Relaxed point defects in CsIn8Lu9Se18 (C2/m)

Each is one defect in a periodic cell, named by the atoms that it adds and removes. Nearby atoms may have rearranged, and its site needn't be the most stable one. Unless it was free, the lattice is the bulk crystal's, which may come from another functional.

Se in place of one Lu atom (Cs2In16Lu17Se37, charge -4, atomic moments summing to 0.6 μB), relaxed in r2SCAN:
72
Lattice="0 12.1925 0 -10.5593 6.0962 -0.0014 -4.695 0 15.6408" pbc="T T T"
Cs -0.059 12.123 -0.001
In -7.034 12.143 0.074
In -10.528 10.105 0.216
In -7.145 8.227 0.385
In -3.425 10.099 0.44
Se -9.644 12.571 1.58
Se -5.88 6.084 2.243
Se -5.688 10.092 2.21
Se -2.236 4.019 2.303
Se -5.903 14.122 2.31
Se -9.362 8.106 2.425
Se -2.315 8.053 2.43
Se -9.351 16.164 2.443
Se -2.407 12.138 2.487
Lu -4.681 4.036 3.748
Lu -8.192 6.107 3.883
Lu -11.655 8.118 3.934
Lu -4.719 8.084 3.88
Se -8.714 11.322 3.894
Lu -11.411 12.043 3.87
Lu -8.228 13.997 3.9
Lu -4.804 12.111 3.954
Lu -11.705 16.187 3.957
Se -3.558 2.061 5.295
Se -6.995 4.011 5.345
Se -3.459 6.026 5.308
Se -10.477 6.054 5.452
Se -3.571 10.059 5.453
Se -10.562 14.198 5.513
Se -6.924 7.953 5.584
Se -10.98 9.992 5.925
Se -6.68 12.509 6.048
In -5.746 5.956 7.359
In -9.294 8.139 7.548
In -9.361 12.132 7.506
In -2.723 4.099 7.578
In -5.896 10.099 7.588
In -5.683 2.412 7.678
Cs -2.357 0.062 7.795
In -9.223 4.011 8.039
In -12.946 13.998 8.105
Se -8.274 10.149 10.106
Se -8.228 6.043 10.163
Se -4.642 8.064 10.168
Se -11.771 12.19 10.241
Se -4.719 12.26 10.184
Se -8.242 14.287 10.17
Se -11.681 16.193 10.172
Se -11.735 8.181 10.256
Se -4.698 4.103 10.422
Lu -7.063 8.13 11.632
Lu -7.076 12.189 11.62
Lu -10.548 6.133 11.741
Lu -3.546 10.169 11.671
Lu -7.048 4.094 11.791
Lu -14.078 8.154 11.811
Lu -10.552 10.164 11.768
Lu -10.567 14.19 11.772
Lu -14.083 12.193 11.866
Se -5.911 10.156 13.067
Se -5.97 2.019 13.271
Se -12.865 6.041 13.258
Se -9.35 8.122 13.292
Se -9.349 12.198 13.298
Se -9.419 4.06 13.38
Se -5.914 6.173 13.384
Se -12.868 10.172 13.388
Se -12.922 14.28 13.361
In -8.244 14.167 15.442
In -8.205 6.198 15.475
In -4.986 8.361 15.619
In -11.796 16.183 15.599

Cs in place of one Se atom (Cs3In16Lu18Se35, charge +1), loosely relaxed in r2SCAN:
72
Lattice="0 12.1925 0 -10.5593 6.0962 -0.0014 -4.695 0 15.6408" pbc="T T T"
Cs -0.126 12.253 0.028
In -3.701 6.623 0.248
Cs -7.65 12.058 0.236
In -6.948 4.011 0.329
In -3.947 9.743 0.299
In -3.979 12.782 0.306
In -0.827 5.077 0.389
Se -5.822 6.01 2.391
Se -9.329 16.103 2.428
Se -9.379 8.198 2.481
Se -5.902 10.071 2.524
Se -5.891 14.183 2.485
Se -2.243 7.953 2.583
Se -2.331 12.151 2.629
Se -2.344 4.045 2.729
Lu -8.223 6.071 3.906
Lu -4.68 8.045 4.005
Lu -11.709 16.161 4.023
Lu -4.712 4.022 4.07
Lu -11.691 8.09 4.093
Lu -4.711 12.113 4.074
Lu -8.104 9.884 4.181
Lu -8.109 14.376 4.168
Lu -1.386 6.019 4.326
Se -10.462 6.002 5.504
Se -3.55 10.02 5.523
Se -7.159 12.143 5.468
Se -10.491 14.132 5.538
Se -3.6 2.017 5.583
Se -7.047 4.113 5.647
Se -7.001 7.97 5.638
Se -10.47 10.157 5.59
Se -3.648 6.059 5.745
Cs -2.362 12.087 7.825
In -9.462 8.078 7.895
In -5.952 10.156 7.914
In -9.432 12.183 7.86
In -5.948 14.16 7.904
In -9.452 16.193 7.878
In -5.945 6.07 7.972
In -12.95 10.099 7.966
In -12.936 14.208 7.972
Se -4.788 4.026 10.033
Se -8.344 6.064 10.03
Se -4.767 8.128 10.038
Se -8.345 10.133 10.015
Se -11.818 8.118 10.143
Se -11.865 12.186 10.078
Se -4.864 12.152 10.136
Se -8.37 14.215 10.067
Se -11.807 16.164 10.212
Lu -7.163 4.045 11.593
Lu -3.635 6.063 11.648
Lu -7.166 8.119 11.565
Lu -10.704 10.149 11.64
Lu -7.217 12.175 11.63
Lu -3.642 2.003 11.655
Lu -10.641 6.052 11.677
Lu -3.637 10.135 11.685
Lu -10.681 14.169 11.73
Se -6.027 2.033 13.108
Se -5.993 6.124 13.093
Se -9.497 8.118 13.119
Se -9.54 12.133 13.148
Se -9.462 4.026 13.236
Se -12.969 6.09 13.206
Se -13.055 10.088 13.19
Se -6.033 10.108 13.153
Se -13.102 14.206 13.243
In -11.759 8.049 15.127
In -4.977 8.194 15.136
In -7.645 3.221 15.284

Cs in place of one Se atom (Cs3In16Lu18Se35, charge +3), loosely relaxed in r2SCAN:
72
Lattice="0 12.1925 0 -10.5593 6.0962 -0.0014 -4.695 0 15.6408" pbc="T T T"
Cs -10.566 18.281 0.025
In -3.531 6.1 0.056
In -7.016 8.16 0.17
In -7.013 16.21 0.172
In -3.612 2.103 0.25
In -3.607 10.088 0.28
Cs -9.371 12.194 1.892
Se -5.86 6.094 2.303
Se -2.339 4.145 2.394
Se -2.33 8.05 2.392
Se -9.297 8.252 2.432
Se -5.959 10.146 2.416
Se -2.437 12.195 2.391
Se -5.962 14.236 2.43
Se -9.3 16.122 2.435
Lu -4.699 4.07 3.931
Lu -8.207 6.094 3.902
Lu -4.701 8.119 3.935
Lu -11.729 8.151 3.91
Lu -11.731 16.242 3.916
Lu -4.722 12.191 3.968
Lu -1.513 6.097 4.202
Lu -8.046 9.88 4.246
Lu -8.052 14.502 4.258
Se -3.542 2.087 5.437
Se -10.51 6.099 5.389
Se -3.542 10.103 5.44
Se -10.527 10.249 5.378
Se -7.134 12.192 5.448
Se -10.541 14.154 5.406
Se -6.957 4.219 5.669
Se -3.683 6.095 5.654
Se -6.961 7.978 5.667
In -9.432 12.189 7.743
Cs -12.865 6.097 7.796
In -5.829 2.023 7.869
In -9.442 8.15 7.924
In -5.838 10.178 7.884
In -9.43 16.245 7.884
In -5.843 6.104 8.029
In -12.843 10.154 7.996
In -12.852 14.228 7.964
Se -8.273 6.1 10.043
Se -4.658 4.026 10.081
Se -4.664 8.164 10.089
Se -8.231 10.167 10.066
Se -11.691 12.189 10.138
Se -8.227 14.216 10.061
Se -11.679 8.17 10.212
Se -4.725 12.191 10.181
Se -11.677 16.215 10.206
Lu -7.094 4.071 11.593
Lu -3.494 6.097 11.598
Lu -7.095 8.124 11.598
Lu -7.066 12.198 11.614
Lu -14.033 8.099 11.699
Lu -10.514 10.142 11.726
Lu -10.515 14.242 11.715
Lu -14.032 16.284 11.694
Lu -10.53 6.095 11.792
Se -5.905 2.079 13.158
Se -5.864 6.093 13.151
Se -5.901 10.117 13.154
Se -9.331 4.052 13.282
Se -12.863 6.096 13.257
Se -9.332 8.14 13.289
Se -12.929 10.202 13.275
Se -9.331 12.196 13.272
Se -12.922 14.186 13.271
In -4.904 3.965 14.963
In -4.904 8.223 14.952
In -11.482 12.189 15.019

Cs in place of one Se atom (Cs3In16Lu18Se35, charge -1), relaxed in r2SCAN:
72
Lattice="0 12.1925 0 -10.5593 6.0962 -0.0014 -4.695 0 15.6408" pbc="T T T"
Cs -10.521 6.101 0.019
In -3.668 6.504 0.027
In -3.672 9.542 0.067
In -3.801 12.658 0.13
In -6.623 4.303 0.217
In -6.606 7.726 0.199
Cs -7.636 12.149 0.168
Se -9.378 8.144 2.544
Se -5.93 10.054 2.483
Se -5.937 14.233 2.498
Se -9.382 16.172 2.542
Se -2.298 12.162 2.637
Se -2.344 4.097 2.711
Se -5.916 6.048 2.65
Se -2.332 8.031 2.686
Lu -4.737 12.155 3.988
Lu -4.717 4.016 4.099
Lu -8.279 6.067 4.085
Lu -11.717 8.126 4.09
Lu -4.714 8.093 4.102
Lu -11.719 16.195 4.093
Lu -8.119 9.894 4.181
Lu -8.119 14.424 4.186
Lu -1.412 6.068 4.315
Se -7.171 12.152 5.409
Se -3.606 2.003 5.549
Se -10.538 6.061 5.629
Se -3.606 10.113 5.551
Se -10.49 10.205 5.561
Se -10.493 14.123 5.582
Se -7.038 4.088 5.75
Se -7.042 8.04 5.748
Se -3.644 6.06 5.777
In -9.374 12.157 7.829
In -9.499 8.143 7.937
In -2.394 8.141 7.938
In -12.941 10.08 7.937
Cs -2.478 12.169 7.859
In -5.961 14.107 7.946
In -9.477 16.194 7.909
In -5.931 6.077 8
In -5.971 10.234 7.969
Se -4.752 3.977 9.964
Se -8.322 6.081 9.953
Se -4.763 8.161 9.972
Se -8.317 10.174 10.04
Se -11.813 12.143 9.954
Se -8.308 14.15 10.01
Se -11.834 8.146 10.116
Se -11.821 16.189 10.1
Se -4.857 12.157 10.198
Lu -7.125 3.992 11.523
Lu -7.134 8.138 11.534
Lu -10.656 6.076 11.597
Lu -3.567 6.055 11.561
Lu -10.701 10.121 11.647
Lu -10.7 14.177 11.605
Lu -3.625 1.995 11.722
Lu -3.597 10.123 11.7
Lu -7.162 12.171 11.701
Se -5.943 6.076 12.938
Se -9.459 4.025 12.98
Se -9.441 8.102 13.042
Se -12.93 6.061 13.131
Se -13.047 10.142 13.139
Se -9.572 12.166 13.091
Se -13.03 14.172 13.122
Se -6.02 2.065 13.163
Se -5.99 10.074 13.169
In -5.555 7.876 15.475
In -8.299 3.496 15.593
In -5.554 4.798 15.63

Cs in place of one Se atom (Cs3In16Lu18Se35, charge -3), loosely relaxed in r2SCAN:
72
Lattice="0 12.1925 0 -10.5593 6.0962 -0.0014 -4.695 0 15.6408" pbc="T T T"
In -6.262 4.486 0.002
Cs -10.488 6.084 0.012
In -0.983 4.941 0.148
In -1.117 7.981 0.1
In -3.982 9.365 0.103
Cs -7.641 12.141 0.158
In -3.796 12.421 0.164
Se -9.398 8.182 2.582
Se -5.941 14.171 2.62
Se -9.394 16.168 2.587
Se -5.895 6.083 2.705
Se -5.951 10.151 2.651
Se -2.341 12.165 2.705
Se -2.383 4.066 2.757
Se -2.401 8.079 2.781
Lu -8.275 6.081 4.046
Lu -4.765 4.032 4.103
Lu -11.718 8.122 4.122
Lu -4.764 12.174 4.126
Lu -11.72 16.218 4.13
Lu -4.771 8.117 4.155
Lu -8.153 9.934 4.231
Lu -8.142 14.402 4.199
Lu -1.424 6.069 4.291
Se -3.602 2.067 5.625
Se -10.511 6.071 5.638
Se -10.533 10.218 5.599
Se -7.206 12.174 5.55
Se -10.517 14.114 5.589
Se -3.597 10.088 5.653
Se -7.07 4.087 5.757
Se -3.638 6.067 5.8
Se -7.086 8.048 5.779
In -9.49 8.152 7.938
In -12.915 10.114 7.908
In -5.952 10.225 7.926
In -9.416 12.174 7.865
Cs -2.401 12.192 7.855
In -5.95 14.135 7.907
In -12.915 14.224 7.898
In -9.47 16.19 7.904
In -5.933 6.077 7.974
Se -4.736 4.005 9.923
Se -8.309 6.084 9.916
Se -4.737 8.149 9.922
Se -8.319 10.154 9.981
Se -11.807 12.162 9.964
Se -8.306 14.191 9.966
Se -11.797 8.173 10.101
Se -4.84 12.17 10.092
Se -11.796 16.176 10.072
Lu -7.081 4.018 11.513
Lu -7.085 8.132 11.508
Lu -10.631 6.069 11.575
Lu -3.569 6.069 11.567
Lu -3.603 10.122 11.648
Lu -10.68 10.159 11.633
Lu -7.144 12.17 11.614
Lu -10.675 14.177 11.6
Lu -3.624 2.011 11.655
Se -9.421 4.027 12.939
Se -5.932 6.079 12.93
Se -12.951 6.076 13.034
Se -9.412 8.114 12.956
Se -5.997 2.029 13.069
Se -13.037 10.141 13.092
Se -5.987 10.123 13.06
Se -9.517 12.183 13.068
Se -13.015 14.192 13.082
In -8.159 3.212 15.627
In -8.423 6.286 15.635
In -11.186 7.578 15.585

Cs in place of one Se atom (Cs3In16Lu18Se35, charge +2, atomic moments summing to 0.5 μB), relaxed in r2SCAN:
72
Lattice="0 12.1925 0 -10.5593 6.0962 -0.0014 -4.695 0 15.6408" pbc="T T T"
Cs -0.039 0.081 0.015
In -3.586 6.121 0.253
In -6.982 3.973 0.401
In -3.708 10.214 0.436
Cs -9.186 11.785 1.396
Se -5.85 6.065 2.372
Se -2.361 8.065 2.39
Se -2.464 12.209 2.415
Se -9.31 16.118 2.429
Se -2.37 4.193 2.536
Se -9.312 8.253 2.468
Se -5.962 10.165 2.488
Se -5.998 14.255 2.593
Lu -8.217 6.104 3.904
Lu -11.731 8.17 3.922
Lu -1.196 10.17 3.905
Lu -4.71 4.08 4.033
Lu -4.72 8.121 3.969
Lu -4.735 12.196 4.026
Lu -1.485 6.134 4.222
Lu -8.06 9.892 4.284
Lu -8.103 14.475 4.297
Se -10.518 6.096 5.374
Se -10.533 10.268 5.416
Se -3.526 2.081 5.503
Se -3.536 10.096 5.458
Se -7.15 12.188 5.542
Se -10.577 14.196 5.46
Se -7.007 4.213 5.719
Se -3.658 6.125 5.7
Se -6.977 7.969 5.684
Cs -12.817 6.07 7.793
In -9.448 12.17 7.771
In -9.433 16.256 7.842
In -5.795 2.005 7.851
In -9.435 8.135 7.922
In -5.814 6.121 8.03
In -12.826 10.143 7.954
In -5.792 10.136 7.961
In -12.865 14.223 7.985
Se -8.249 6.106 10.013
Se -8.218 10.106 10.02
Se -8.224 14.207 9.964
Se -4.601 4.041 10.052
Se -4.631 8.117 10.147
Se -11.717 12.159 10.126
Se -11.66 8.154 10.184
Se -4.652 12.146 10.151
Se -11.685 16.197 10.204
Lu -7.038 4.045 11.494
Lu -7.027 12.166 11.506
Lu -7.062 8.105 11.613
Lu -10.523 6.092 11.733
Lu -13.999 8.114 11.694
Lu -10.539 10.128 11.732
Lu -14.017 12.144 11.698
Lu -10.513 14.195 11.657
Lu -14.017 16.24 11.729
Se -5.884 2.021 13.008
Se -9.299 4.042 13.141
Se -5.874 6.054 13.144
Se -9.256 12.157 13.12
Se -5.895 10.123 13.152
Se -12.83 6.093 13.26
Se -9.327 8.106 13.272
Se -12.889 10.148 13.309
Se -12.872 14.169 13.307
In -4.929 8.22 14.973
In -5.766 3.841 15.184
In -11.668 8.181 15.298
In -10.925 12.738 15.282
In -8.493 2.427 15.431

Cs in place of one Se atom (Cs3In16Lu18Se35, charge -2, atomic moments summing to 0.4 μB), loosely relaxed in r2SCAN:
72
Lattice="0 12.1925 0 -10.5593 6.0962 -0.0014 -4.695 0 15.6408" pbc="T T T"
Cs -10.494 6.102 0.012
In -3.688 6.309 0.003
In -0.992 7.952 0.036
In -6.333 4.452 0.055
In -0.899 4.835 0.103
In -3.896 9.366 0.093
In -3.766 12.437 0.148
Cs -7.604 12.139 0.157
Se -9.383 8.19 2.561
Se -5.946 10.138 2.615
Se -5.942 14.188 2.576
Se -9.386 16.158 2.557
Se -2.365 4.081 2.736
Se -5.881 6.081 2.666
Se -2.383 8.074 2.738
Se -2.332 12.167 2.69
Lu -8.273 6.08 4.033
Lu -4.748 4.028 4.088
Lu -11.711 8.124 4.108
Lu -4.757 8.114 4.136
Lu -4.761 12.175 4.092
Lu -11.714 16.217 4.113
Lu -8.137 9.929 4.226
Lu -8.133 14.405 4.196
Lu -1.417 6.077 4.293
Se -7.194 12.174 5.53
Se -3.598 2.059 5.597
Se -10.509 6.071 5.622
Se -3.594 10.093 5.617
Se -10.524 10.219 5.585
Se -10.512 14.124 5.58
Se -7.06 4.099 5.735
Se -3.638 6.068 5.78
Se -7.075 8.037 5.762
Cs -2.416 12.19 7.85
In -2.375 8.125 7.912
In -9.491 8.151 7.935
In -12.931 10.118 7.916
In -5.955 10.214 7.935
In -9.416 12.175 7.862
In -5.95 14.145 7.918
In -9.469 16.193 7.903
In -5.929 6.075 7.983
Se -8.31 6.084 9.928
Se -4.751 4.016 9.963
Se -4.754 8.142 9.962
Se -8.326 10.159 10.003
Se -11.826 12.161 9.981
Se -8.315 14.188 9.988
Se -11.814 8.175 10.101
Se -4.859 12.167 10.118
Se -11.815 16.173 10.081
Lu -7.109 4.017 11.53
Lu -7.115 8.135 11.528
Lu -10.647 6.071 11.556
Lu -3.573 6.072 11.6
Lu -10.694 10.154 11.639
Lu -7.165 12.173 11.642
Lu -10.691 14.179 11.61
Lu -3.633 2.01 11.663
Lu -3.615 10.125 11.668
Se -9.451 4.039 12.963
Se -12.951 6.08 13.047
Se -5.957 6.086 12.97
Se -9.446 8.1 12.985
Se -6.01 2.037 13.091
Se -13.042 10.129 13.125
Se -5.999 10.118 13.099
Se -9.545 12.181 13.085
Se -13.023 14.204 13.12
In -8.179 3.243 15.617
In -11.238 7.62 15.606

Cs in place of one Se atom (Cs3In16Lu18Se35, charge -4, atomic moments summing to 1.2 μB), relaxed in r2SCAN:
72
Lattice="0 12.1925 0 -10.5593 6.0962 -0.0014 -4.695 0 15.6408" pbc="T T T"
In -3.655 6.309 0.006
In -6.459 7.639 0.023
Cs -10.533 18.269 0.012
In -6.309 4.489 0.072
In -0.932 4.823 0.148
In -0.947 7.902 0.092
In -3.808 9.393 0.05
Cs -7.751 12.168 0.259
In -3.988 12.398 0.258
Se -9.4 8.201 2.564
Se -5.966 10.123 2.631
Se -5.984 14.239 2.616
Se -9.401 16.154 2.573
Se -2.391 4.073 2.736
Se -5.887 6.087 2.699
Se -2.385 8.082 2.728
Se -2.324 12.168 2.672
Lu -8.288 6.081 4.037
Lu -4.762 12.185 4.024
Lu -4.772 4.03 4.134
Lu -11.72 8.126 4.094
Lu -11.724 16.222 4.101
Lu -4.763 8.135 4.156
Lu -8.222 10.088 4.187
Lu -11.794 12.168 4.184
Lu -8.221 14.266 4.182
Se -3.593 2.043 5.599
Se -10.529 6.079 5.617
Se -3.586 10.121 5.619
Se -7.119 4.07 5.732
Se -3.537 6.083 5.738
Se -7.119 8.086 5.719
Se -10.577 10.161 5.678
Se -7.094 12.174 5.667
Se -10.58 14.178 5.681
In -2.397 4.042 7.873
In -5.909 6.073 7.886
In -9.446 8.131 7.898
In -2.403 8.118 7.855
In -5.932 10.174 7.892
In -9.425 12.172 7.871
Cs -2.412 12.189 7.853
In -5.936 14.179 7.88
In -9.443 16.206 7.877
Se -8.291 6.078 9.93
Se -4.734 4.036 9.972
Se -4.738 8.111 9.974
Se -8.324 10.162 9.995
Se -11.823 12.161 9.983
Se -8.313 14.18 9.981
Se -11.806 8.177 10.085
Se -4.85 12.169 10.096
Se -11.806 16.174 10.073
Lu -7.089 4.015 11.519
Lu -7.094 8.131 11.515
Lu -10.646 6.072 11.554
Lu -3.568 6.067 11.613
Lu -3.608 10.116 11.647
Lu -10.692 10.153 11.633
Lu -7.146 12.169 11.644
Lu -10.686 14.179 11.612
Lu -3.622 2.013 11.655
Se -9.433 4.041 12.962
Se -12.957 6.071 13.038
Se -5.958 6.083 12.968
Se -9.427 8.1 12.974
Se -5.99 2.04 13.075
Se -13.027 10.128 13.137
Se -5.98 10.109 13.073
Se -9.529 12.176 13.066
Se -13.014 14.203 13.123
In -8.161 3.169 15.617

Lu in place of one Se atom (Cs2In16Lu19Se35, charge +1), loosely relaxed in r2SCAN:
72
Lattice="0 12.1925 0 -10.5593 6.0962 -0.0014 -4.695 0 15.6408" pbc="T T T"
In -3.227 6.296 0.059
Cs -0.262 12.216 0.15
Lu -5.175 12.225 0.357
Se -5.709 6.08 2.3
Se -5.727 10.284 2.384
Se -5.712 14.121 2.379
Se -9.274 16.152 2.429
Se -9.305 8.226 2.467
Se -2.132 8.037 2.629
Se -2.154 4.086 2.667
Se -9.324 12.2 2.738
Lu -8.081 6.102 3.84
Lu -4.58 8.096 3.912
Lu -4.577 4.107 3.961
Lu -8.091 10.157 4.035
Lu -8.098 14.22 4.061
Lu -11.46 16.019 4.142
Lu -11.464 8.352 4.199
Lu -11.624 12.175 4.246
Lu -4.803 12.2 4.192
Se -10.453 6.076 5.338
Se -3.395 10.176 5.333
Se -3.426 2.022 5.429
Se -6.914 4.093 5.509
Se -6.899 8.101 5.478
Se -3.508 6.107 5.647
Se -6.967 12.185 5.717
Se -10.353 10.169 5.797
Se -10.373 14.214 5.781
In -5.862 6.11 7.684
Cs -12.793 18.219 7.802
In -5.814 2.093 7.893
In -9.256 4.115 7.94
In -9.249 8.036 7.926
In -5.801 10.06 7.906
In -12.903 10.155 7.956
In -9.31 12.194 8.035
In -12.913 14.223 8.014
Se -4.674 4.067 10.074
Se -8.247 6.088 10.147
Se -4.669 8.128 10.112
Se -8.214 10.13 10.065
Se -11.713 12.213 10.088
Se -4.731 12.154 10.124
Se -8.255 14.235 10.093
Se -11.666 8.135 10.157
Se -11.682 16.208 10.234
Lu -7.042 4.057 11.633
Lu -7.045 12.188 11.64
Lu -3.519 2.012 11.652
Lu -3.504 6.095 11.655
Lu -7.041 8.111 11.653
Lu -10.565 10.15 11.666
Lu -14.072 16.241 11.725
Lu -10.548 6.083 11.764
Lu -10.568 14.219 11.762
Se -5.886 2.021 13.102
Se -5.863 6.086 13.122
Se -5.911 10.159 13.147
Se -9.396 8.169 13.247
Se -12.899 10.122 13.152
Se -9.348 4.033 13.296
Se -12.898 6.103 13.294
Se -9.405 12.176 13.274
Se -12.922 14.204 13.263
In -11.749 8.278 15.383
In -7.709 2.754 15.491
In -7.817 9.518 15.47
In -11.686 16.152 15.546
In -5.127 4.386 15.582
In -5.086 7.883 15.572
In -13.081 12.022 15.621

Lu in place of one Se atom (Cs2In16Lu19Se35, charge +3), loosely relaxed in r2SCAN:
72
Lattice="0 12.1925 0 -10.5593 6.0962 -0.0014 -4.695 0 15.6408" pbc="T T T"
In -3.428 6.044 0.179
Cs -0.189 12.22 0.161
Lu -5.335 12.379 0.408
In -10.459 14.106 0.409
Se -5.77 6.127 2.262
Se -5.723 10.383 2.308
Se -2.192 8.165 2.376
Se -9.334 8.306 2.402
Se -5.772 14.217 2.402
Se -9.284 16.179 2.427
Se -2.238 4.17 2.569
Se -9.355 12.308 2.649
Lu -8.122 6.183 3.84
Lu -4.614 8.162 3.839
Lu -4.616 4.175 3.974
Lu -8.135 10.227 3.992
Lu -11.521 8.42 4.123
Lu -11.684 12.258 4.129
Lu -8.127 14.271 4.108
Lu -11.516 16.069 4.094
Lu -4.815 12.266 4.197
Se -10.519 6.141 5.255
Se -3.426 10.205 5.283
Se -3.438 2.091 5.416
Se -6.921 8.176 5.413
Se -6.957 4.17 5.522
Se -3.525 6.212 5.568
Se -10.405 10.252 5.697
Se -7 12.214 5.695
Se -10.456 14.255 5.724
In -5.858 6.166 7.637
Cs -12.798 18.204 7.793
In -5.824 2.094 7.926
In -9.262 8.051 7.929
In -5.792 10.045 7.942
In -9.265 4.082 7.985
In -12.891 10.19 7.964
In -9.326 12.191 8.039
In -12.9 14.199 8.014
Se -4.646 4.019 10.083
Se -8.183 10.08 10.111
Se -11.681 12.172 10.143
Se -8.219 14.185 10.147
Se -8.22 6.051 10.17
Se -11.613 8.074 10.187
Se -4.633 8.09 10.166
Se -4.696 12.068 10.172
Se -11.654 16.166 10.29
Lu -14.04 8.042 11.629
Lu -6.985 4.037 11.658
Lu -6.99 8.04 11.684
Lu -10.534 10.093 11.684
Lu -14.061 12.132 11.687
Lu -7.005 12.121 11.66
Lu -10.503 6.028 11.804
Lu -10.533 14.17 11.787
Lu -14.03 16.168 11.785
Se -5.84 1.963 13.115
Se -5.839 6.044 13.211
Se -12.865 10.036 13.151
Se -12.858 6.056 13.323
Se -5.894 10.066 13.268
Se -9.373 12.097 13.343
Se -12.874 14.118 13.328
Se -9.29 3.974 13.382
Se -9.318 8.126 13.351
In -8.005 9.914 15.147
In -7.662 2.519 15.433
In -5.16 4.288 15.469
In -11.75 8.154 15.479
In -13.031 11.732 15.496
In -11.712 16.168 15.503

Lu in place of one Se atom (Cs2In16Lu19Se35, charge +5), loosely relaxed in r2SCAN:
72
Lattice="0 12.1925 0 -10.5593 6.0962 -0.0014 -4.695 0 15.6408" pbc="T T T"
In -3.559 2.059 0.007
Cs -10.508 18.241 0.039
In -3.602 10.074 0.168
In -3.544 6.064 0.339
In -7.078 8.131 0.436
Lu -7.982 14.589 0.594
Se -2.398 4.056 2.336
Se -2.361 8.022 2.299
Se -5.986 10.107 2.349
Se -5.919 6.05 2.359
Se -9.321 8.147 2.45
Se -2.455 12.133 2.363
Se -6.062 14.13 2.415
Se -9.336 16.012 2.437
Lu -1.217 1.984 3.904
Lu -4.721 4.036 3.933
Lu -4.727 8.061 3.916
Lu -1.256 10.095 3.929
Lu -1.423 6.033 4.046
Lu -8.214 6.06 3.999
Lu -4.726 12.099 3.959
Lu -8.128 9.934 4.154
Lu -8.144 14.337 4.353
Se -3.597 2.022 5.41
Se -10.562 6.018 5.397
Se -3.585 10.039 5.422
Se -10.575 10.186 5.381
Se -10.625 14.112 5.434
Se -3.618 6.04 5.533
Se -7.102 12.117 5.526
Se -7.012 8.014 5.618
Se -6.985 4.121 5.673
In -12.887 10.165 7.85
In -9.464 12.139 7.833
Cs -2.4 12.142 7.822
In -9.433 8.141 7.872
In -5.874 14.163 7.891
In -9.456 16.168 7.928
In -5.808 6.101 7.951
In -5.891 10.134 7.968
In -12.899 14.146 8.001
Se -8.206 6.07 10.02
Se -4.673 4.056 10.151
Se -4.67 8.113 10.173
Se -11.74 8.192 10.164
Se -8.215 10.186 10.161
Se -11.732 12.18 10.2
Se -8.21 14.154 10.188
Se -11.729 16.14 10.213
Se -4.786 12.17 10.309
Lu -7.059 4.055 11.633
Lu -10.524 6.133 11.607
Lu -3.528 2.033 11.706
Lu -3.513 6.076 11.687
Lu -7.116 8.104 11.662
Lu -10.53 10.1 11.744
Lu -3.533 10.141 11.719
Lu -10.532 14.183 11.726
Lu -7.086 12.168 11.817
Se -9.367 4.075 13.23
Se -12.833 6.09 13.188
Se -5.899 2.135 13.313
Se -5.878 6.076 13.269
Se -9.38 8.072 13.263
Se -5.895 9.997 13.322
Se -12.924 10.156 13.324
Se -9.466 12.15 13.435
Se -12.883 14.248 13.426
In -11.293 4.782 15.005
In -5.047 7.951 15.138
In -11.72 11.784 15.194
In -4.736 4.111 15.321

Lu in place of one Se atom (Cs2In16Lu19Se35, charge -1, atomic moments summing to 0.8 μB), loosely relaxed in r2SCAN:
72
Lattice="0 12.1925 0 -10.5593 6.0962 -0.0014 -4.695 0 15.6408" pbc="T T T"
In -0.503 4.573 -0.001
In -3.156 6.274 0.049
In -0.409 7.745 0.012
Cs -0.246 12.211 0.141
Lu -4.989 12.181 0.428
Se -5.783 6.078 2.414
Se -5.78 10.234 2.442
Se -5.777 14.139 2.395
Se -9.308 8.194 2.506
Se -9.3 16.188 2.492
Se -2.215 4.064 2.694
Se -2.206 8.067 2.689
Se -9.354 12.182 2.726
Lu -8.119 6.097 3.924
Lu -4.63 4.088 3.997
Lu -4.626 8.086 3.989
Lu -11.541 8.244 4.145
Lu -8.122 10.152 4.053
Lu -4.694 12.19 4.119
Lu -8.124 14.21 4.053
Lu -11.551 16.115 4.13
Lu -11.661 12.168 4.22
Se -3.461 2.04 5.488
Se -10.452 6.076 5.458
Se -3.451 10.136 5.45
Se -6.948 4.054 5.572
Se -6.94 8.117 5.564
Se -3.522 6.082 5.679
Se -6.936 12.193 5.658
Se -10.428 14.233 5.728
Se -10.427 10.131 5.752
In -5.811 2.054 7.837
Cs -12.83 6.061 7.828
In -5.849 6.091 7.769
In -9.285 4.085 7.909
In -9.286 8.074 7.898
In -5.812 10.115 7.865
In -12.894 10.153 7.93
In -9.307 12.193 7.975
In -12.902 14.219 7.958
Se -4.651 4.048 10.046
Se -8.207 10.163 10.041
Se -8.238 6.085 10.077
Se -4.642 8.142 10.059
Se -11.679 8.16 10.147
Se -11.696 12.203 10.051
Se -4.722 12.164 10.142
Se -8.231 14.21 10.061
Se -11.686 16.201 10.188
Lu -7.028 4.048 11.592
Lu -7.019 8.125 11.593
Lu -14.047 12.188 11.627
Lu -3.511 2.01 11.682
Lu -10.545 6.083 11.715
Lu -10.547 10.167 11.65
Lu -7.033 12.186 11.654
Lu -10.547 14.212 11.71
Lu -14.061 16.246 11.725
Se -5.854 6.09 13.024
Se -5.89 2.034 13.096
Se -9.37 8.163 13.134
Se -12.876 10.138 13.142
Se -5.905 10.14 13.125
Se -9.347 4.034 13.193
Se -12.88 14.204 13.2
Se -12.871 6.1 13.266
Se -9.392 12.183 13.283
In -7.733 2.84 15.541
In -11.465 8.39 15.46
In -7.82 9.38 15.537
In -11.55 3.981 15.593
In -12.997 12.083 15.565
